Relaxed crystal structures

Sr2ScO3 (Immm), relaxed in r2SCAN:
{"group": "Immm", "cell": {"a": 3.591, "b": 4.067, "c": 13.173}, "sites": [["Sr", "4i", 0, 0, 0.3477], ["Sc", "2a", 0, 0, 0], ["O", "2d", 0.5, 0, 0.5], ["O", "4i", 0, 0, 0.1596]]}

Sr2ScO3 (Immm), relaxed in r2SCANh:
{"group": "Immm", "cell": {"a": 3.585, "b": 4.061, "c": 13.153}, "sites": [["Sr", "4i", 0, 0, 0.3475], ["Sc", "2a", 0, 0, 0], ["O", "2d", 0.5, 0, 0.5], ["O", "4i", 0, 0, 0.1595]]}

Sr2HfO3 (Immm), relaxed in r2SCAN:
{"group": "Immm", "cell": {"a": 3.71, "b": 4.13, "c": 13.034}, "sites": [["Sr", "4i", 0, 0, 0.3503], ["Hf", "2a", 0, 0, 0], ["O", "2d", 0.5, 0, 0.5], ["O", "4i", 0, 0, 0.1594]]}

Sr2YO3 (Immm), relaxed in r2SCAN:
{"group": "Immm", "cell": {"a": 3.662, "b": 4.306, "c": 13.504}, "sites": [["Sr", "4i", 0, 0, 0.3444], ["Y", "2a", 0, 0, 0], ["O", "2d", 0.5, 0, 0.5], ["O", "4i", 0, 0, 0.1661]]}

Sr2AlO3 (Immm), relaxed in r2SCAN:
{"group": "Immm", "cell": {"a": 3.659, "b": 3.788, "c": 12.56}, "sites": [["Sr", "4i", 0, 0, 0.3526], ["Al", "2a", 0, 0, 0], ["O", "2d", 0.5, 0, 0.5], ["O", "4i", 0, 0, 0.1512]]}

Sr2ScO3 (P4/nmm), relaxed in r2SCAN:
{"group": "P4/nmm", "origin": 2, "cell": {"a": 4.075, "c": 13.339}, "sites": [["Sr", "2c", 0.25, 0.25, 0.8982], ["Sr", "2c", 0.25, 0.25, 0.632], ["Sc", "2c", 0.25, 0.25, 0.2261], ["O", "4f", 0.75, 0.25, 0.2513], ["O", "2c", 0.25, 0.25, 0.0782]]}

Sr2ScO3 (I4mm), relaxed in r2SCAN:
{"group": "I4mm", "cell": {"a": 4.086, "c": 12.76}, "sites": [["Sr", "2a", 0, 0, 0.35], ["Sr", "2a", 0, 0, 0.6212], ["Sc", "2a", 0, 0, -0.001], ["O", "4b", 0, 0.5, 0.977], ["O", "2a", 0, 0, 0.1551]]}
